Relaxed structures: Fm-3m Ac(110) on I4/m Ba2CaWO6(112)

2 cells of Ac(110) on 1 of Ba2CaWO6(112), with [001] along [11-1]; the film is strained by +4.8% and +4.7% in the plane and −2.4% along its normal. The learned potential PET-MAD placed the film on the substrate, for up to three pairs of terminations. DFT then relaxed up to 6 Å on each side of the interface, with the rest of the substrate held and the rest of the film rigid, and the same atoms of each slab alone.

The interface (Ac12Ba14Ca7O42W7), relaxed in r2SCAN+rVV10:
82
Lattice="5.9258 0 0 0 8.3789 0 0 0 43.2" pbc="T T F"
O 2.257 8.37 6.537
O 4.606 4.196 6.585
Ca 0.295 8.373 7.465
Ba 3.056 2.011 7.563
Ba 3.057 6.352 7.57
O 0.136 2.302 7.718
O 0.151 6.066 7.736
W 5.855 4.183 7.886
O 1.758 4.173 8.498
O 4.311 8.374 9.192
O 1.525 0.033 9.357
O 4.895 4.179 9.404
O 3.018 1.917 10.632
Ca 2.935 4.186 10.583
O 2.953 6.454 10.577
W 2.965 8.373 10.569
Ba 5.922 1.959 10.7
Ba 0.003 6.404 10.702
O 1.609 0 11.974
O 4.326 8.325 11.974
O 1.363 4.189 12.22
O 4.572 4.244 12.221
O 5.892 2.269 13.541
Ca 0.004 0 13.579
Ba 2.967 2.095 13.579
W 0.004 4.189 13.579
O 0.042 6.11 13.617
Ba 2.967 6.284 13.579
O 1.362 4.135 14.937
O 4.571 4.189 14.937
O 4.325 0 15.183
O 1.608 0.054 15.184
W 2.966 0 16.542
Ba 0.003 2.095 16.542
Ca 2.966 4.189 16.542
Ba 0.003 6.284 16.542
O 2.928 6.458 16.504
O 3.004 1.921 16.58
O 1.607 0 17.9
O 4.324 8.325 17.9
O 1.361 4.189 18.146
O 4.57 4.244 18.146
Ca 0.002 0 19.505
Ba 2.965 2.095 19.505
O 5.89 2.269 19.466
W 0.002 4.189 19.505
O 0.04 6.11 19.543
Ba 2.965 6.284 19.505
O 1.36 4.135 20.863
O 4.569 4.189 20.863
O 4.323 0 21.109
O 1.606 0.054 21.109
O 2.934 6.441 22.421
W 2.957 8.376 22.445
O 3.025 1.927 22.496
Ba 0.018 2.08 22.459
Ca 2.947 4.183 22.471
Ba 0.023 6.288 22.457
O 1.581 0.003 23.801
O 4.273 8.313 23.841
O 1.376 4.164 24.113
O 4.356 4.201 24.353
Ba 2.863 2.091 25.306
Ba 2.871 6.281 25.308
Ca 5.86 8.358 25.327
O 0.071 2.158 25.37
W 5.861 4.174 25.439
O 0.138 6.183 25.382
O 1.181 4.144 27.019
O 4.407 8.336 27.247
Ac 5.726 2.063 27.879
Ac 5.742 6.25 27.88
Ac 2.72 4.139 29.193
Ac 2.835 8.333 29.193
Ac 5.702 2.033 31.59
Ac 5.698 6.15 31.588
Ac 2.743 4.078 33.531
Ac 2.743 8.268 33.531
Ac 5.709 1.983 35.49
Ac 5.709 6.173 35.49
Ac 2.75 4.085 37.219
Ac 2.75 8.274 37.219

The strained slab of Fm-3m Ac(110) alone (Ac12), relaxed in r2SCAN+rVV10:
12
Lattice="5.9258 0 0 0 8.3789 0 0 0 21.6" pbc="T T F"
Ac 5.846 3.008 6.266
Ac 5.846 7.199 6.266
Ac 2.883 0.92 7.7
Ac 2.883 5.109 7.7
Ac 5.846 0.906 9.652
Ac 5.846 5.096 9.652
Ac 2.884 3.003 11.402
Ac 2.884 7.193 11.402
Ac 5.85 0.908 13.361
Ac 5.85 5.098 13.361
Ac 2.891 3.01 15.091
Ac 2.891 7.2 15.091

The interface (Ac12Ba14Ca7O42W7), relaxed in r2SCAN+rVV10:
82
Lattice="5.9258 0 0 0 8.3789 0 0 0 44.8" pbc="T T F"
O 1.465 4.168 7.283
O 4.47 4.214 7.282
W 0.003 4.184 8.345
O 5.894 2.238 8.535
O 0.042 6.133 8.55
Ba 2.973 2.39 8.631
Ba 2.961 5.981 8.629
Ca 0.005 8.377 8.614
O 1.362 4.155 9.919
O 4.578 4.201 9.918
O 1.643 0.049 10.023
O 4.29 8.356 10.023
Ba 0.008 2.188 11.402
Ba 0.006 6.189 11.405
O 2.92 6.461 11.419
O 3.009 1.911 11.473
Ca 2.969 4.187 11.493
W 2.968 8.374 11.453
O 1.609 0 12.799
O 4.326 8.325 12.799
O 1.363 4.189 13.045
O 4.572 4.244 13.045
Ca 0.004 0 14.404
Ba 2.967 2.095 14.404
O 5.892 2.269 14.366
W 0.004 4.189 14.404
O 0.042 6.11 14.442
Ba 2.967 6.284 14.404
O 1.362 4.135 15.762
O 4.571 4.189 15.762
O 4.325 0 16.008
O 1.608 0.054 16.008
O 2.928 6.458 17.328
W 2.966 0 17.367
O 3.004 1.921 17.405
Ba 0.003 2.095 17.367
Ca 2.966 4.189 17.367
Ba 0.003 6.284 17.367
O 1.607 0 18.725
O 4.324 8.325 18.725
O 1.361 4.189 18.971
O 4.57 4.244 18.971
Ca 0.002 0 20.329
Ba 2.965 2.095 20.329
O 5.89 2.269 20.291
W 0.002 4.189 20.329
Ba 2.965 6.284 20.329
O 0.04 6.11 20.368
O 1.36 4.135 21.688
O 4.569 4.189 21.688
O 4.323 0 21.934
O 1.606 0.054 21.934
Ba 0.001 2.107 23.248
W 2.964 0.011 23.284
O 3.003 1.935 23.31
Ca 2.964 4.195 23.264
Ba 0.001 6.289 23.256
O 2.927 6.461 23.273
O 1.606 0.024 24.673
O 4.322 8.353 24.674
O 1.384 4.186 24.93
O 4.545 4.213 24.93
Ba 2.965 2.202 26.096
Ba 2.963 6.194 26.095
Ca 0.001 0.012 26.193
O 5.91 2.246 26.31
W 0.002 4.203 26.275
O 0.02 6.159 26.299
O 1.37 4.2 27.724
O 4.561 4.217 27.724
Ac 0.001 2.197 28.967
Ac 0.005 6.253 28.965
Ac 2.966 4.196 29.771
Ac 2.967 8.356 30.163
Ac 0.004 4.486 32.329
Ac 0.005 0.28 32.381
Ac 2.967 2.365 34.151
Ac 2.967 6.555 34.151
Ac 0.008 0.271 36.11
Ac 0.008 4.46 36.11
Ac 2.974 2.372 37.84
Ac 2.974 6.562 37.84
